Relaxed crystal structures

Tl2SeBr4 (I4/mmm), relaxed in r2SCAN+rVV10:
{"group": "I4/mmm", "cell": {"a": 7.482, "c": 8.451}, "sites": [["Tl", "4d", 0, 0.5, 0.25], ["Se", "2a", 0, 0, 0], ["Br", "8h", 0.2471, 0.2471, 0]]}

ScSeBr (P3m1), relaxed in r2SCAN+rVV10:
{"group": "P3m1", "cell": {"a": 3.84, "c": 6.246}, "sites": [["Sc", "1a", 0, 0, 0], ["Se", "1b", "1/3", "2/3", 0.2183], ["Br", "1c", "2/3", "1/3", 0.7266]]}

Tl2Hf5Se8Br6 (P-3), relaxed in r2SCAN+rVV10:
{"group": "P-3", "cell": {"a": 7.47, "c": 12.281}, "sites": [["Hf", "1a", 0, 0, 0], ["Hf", "3e", 0.5, 0, 0], ["Hf", "1b", 0, 0, 0.5], ["Se", "2d", "1/3", "2/3", 0.8727], ["Se", "6g", 0.1671, 0.8339, 0.1276], ["Tl", "2d", "1/3", "2/3", 0.4098], ["Br", "6g", 0.8104, 0.142, 0.38]]}

Tl2Zr5Se8Br6 (P-3), relaxed in r2SCAN+rVV10:
{"group": "P-3", "cell": {"a": 7.533, "c": 12.265}, "sites": [["Zr", "1a", 0, 0, 0], ["Zr", "3e", 0.5, 0, 0], ["Zr", "1b", 0, 0, 0.5], ["Se", "2d", "1/3", "2/3", 0.8716], ["Se", "6g", 0.1673, 0.834, 0.1287], ["Tl", "2d", "1/3", "2/3", 0.4112], ["Br", "6g", 0.8029, 0.1351, 0.3797]]}

Tl2Hf3Se4Br6 (P-3), relaxed in r2SCAN+rVV10:
{"group": "P-3", "cell": {"a": 7.449, "c": 18.32}, "sites": [["Hf", "1a", 0, 0, 0], ["Hf", "3e", 0.5, 0, 0], ["Hf", "2c", 0, 0, 0.3361], ["Se", "2d", "1/3", "2/3", 0.9144], ["Se", "6g", 0.1673, 0.834, 0.0857], ["Tl", "2d", "1/3", "2/3", 0.2744], ["Tl", "2d", "1/3", "2/3", 0.6009], ["Br", "6g", 0.8004, 0.1312, 0.2559], ["Br", "6g", 0.7948, 0.1278, 0.5839]]}

Tl2Hf3Se4Br6 (R-3), relaxed in r2SCAN+rVV10:
{"group": "R-3", "cell": {"a": 7.463, "c": 54.713}, "sites": [["Hf", "3a", 0, 0, 0], ["Hf", "9e", 0.5, 0, 0], ["Hf", "6c", 0, 0, 0.1115], ["Se", "6c", 0, 0, 0.3047], ["Se", "18f", 0.1674, 0.8341, 0.0287], ["Tl", "6c", 0, 0, 0.4262], ["Tl", "6c", 0, 0, 0.1958], ["Br", "18f", 0.7946, 0.1271, 0.0857], ["Br", "18f", 0.2061, 0.8813, 0.1398]]}

Tl2Hf3Se4Br6 (P-3), relaxed in r2SCAN+rVV10:
{"group": "P-3", "cell": {"a": 7.475, "c": 36.214}, "sites": [["Hf", "2c", 0, 0, 0.0863], ["Hf", "6g", 0.5005, 0.0003, 0.0857], ["Hf", "2c", 0, 0, 0.2541], ["Hf", "2d", "1/3", "2/3", 0.5813], ["Se", "2d", "1/3", "2/3", 0.8712], ["Se", "6g", 0.1684, 0.8337, 0.1292], ["Se", "2d", "1/3", "2/3", 0.0425], ["Se", "6g", 0.8342, 0.1662, 0.0427], ["Tl", "2d", "1/3", "2/3", 0.2262], ["Tl", "2d", "1/3", "2/3", 0.7066], ["Tl", "2c", 0, 0, 0.3813], ["Tl", "2d", "1/3", "2/3", 0.4561], ["Br", "6g", 0.7932, 0.1252, 0.2152], ["Br", "6g", 0.2083, 0.8843, 0.2968], ["Br", "6g", 0.4532, 0.4452, 0.3776], ["Br", "6g", 0.8808, 0.2223, 0.4597]]}
